Relaxed surfaces of NaC6 (R3m)

Miller indices refer to the conventional cell with roughly a = 7.5 Å, c = 14.1 Å. A slab's termination, or an adsorbate's site, needn't be the most stable one. Unless it was free, the lattice is the bulk crystal's, which may come from another functional.

A (0001) slab (54 C and 9 Na atoms), relaxed in r2SCAN with the first 21 atoms held:
63
Lattice="7.4598 0 0 -3.7299 6.4604 0 0 0 26.4745" pbc="T T F"
Na -1.713 3.318 12.043
Na 1.713 3.318 12.043
Na 0 6.285 12.043
C 0 0 14.319
C 1.238 0.715 14.321
C 6.222 0.715 14.321
C 0 2.87 14.321
C 0 4.307 14.298
C -1.244 5.025 14.321
C 1.244 5.025 14.321
C 3.73 5.031 14.321
C 3.73 0.716 14.412
C -1.239 2.151 14.351
C 1.239 2.151 14.351
C 3.73 2.153 14.431
C 2.485 2.872 14.412
C 4.975 2.872 14.412
C -2.487 4.312 14.351
C 2.487 4.312 14.351
C -1.248 6.458 14.351
C 1.248 6.458 14.351
Na 0 2.141 6.993
Na -1.876 5.39 6.993
Na 1.876 5.39 6.993
C 0 0 9.729
C 2.483 0.004 9.712
C 4.977 0.004 9.712
C 1.241 0.716 9.718
C 3.73 0.722 9.688
C 6.219 0.716 9.718
C 1.245 2.149 9.712
C 6.215 2.149 9.712
C 3.73 2.153 9.695
C 2.49 2.869 9.688
C 4.969 2.869 9.688
C 2.492 4.308 9.712
C 4.968 4.308 9.712
C 3.73 5.028 9.718
C 0 2.867 9.754
C 0 4.307 9.789
C -1.247 5.027 9.754
C 1.247 5.027 9.754
Na 2.03 1.172 16.647
Na 5.43 1.172 16.647
Na 3.73 4.117 16.647
C 3.73 0.713 18.917
C 3.73 2.153 18.892
C 0 2.875 18.947
C 2.483 2.874 18.917
C 4.977 2.874 18.917
C 0 4.307 18.936
C -1.24 5.023 18.947
C 1.24 5.023 18.947
C 0 0 18.976
C 1.242 0.717 18.979
C 6.218 0.717 18.979
C -1.239 2.155 18.953
C 1.239 2.155 18.953
C -2.483 4.31 18.953
C 2.483 4.31 18.953
C 3.73 5.027 18.979
C -1.244 6.456 18.953
C 1.244 6.456 18.953
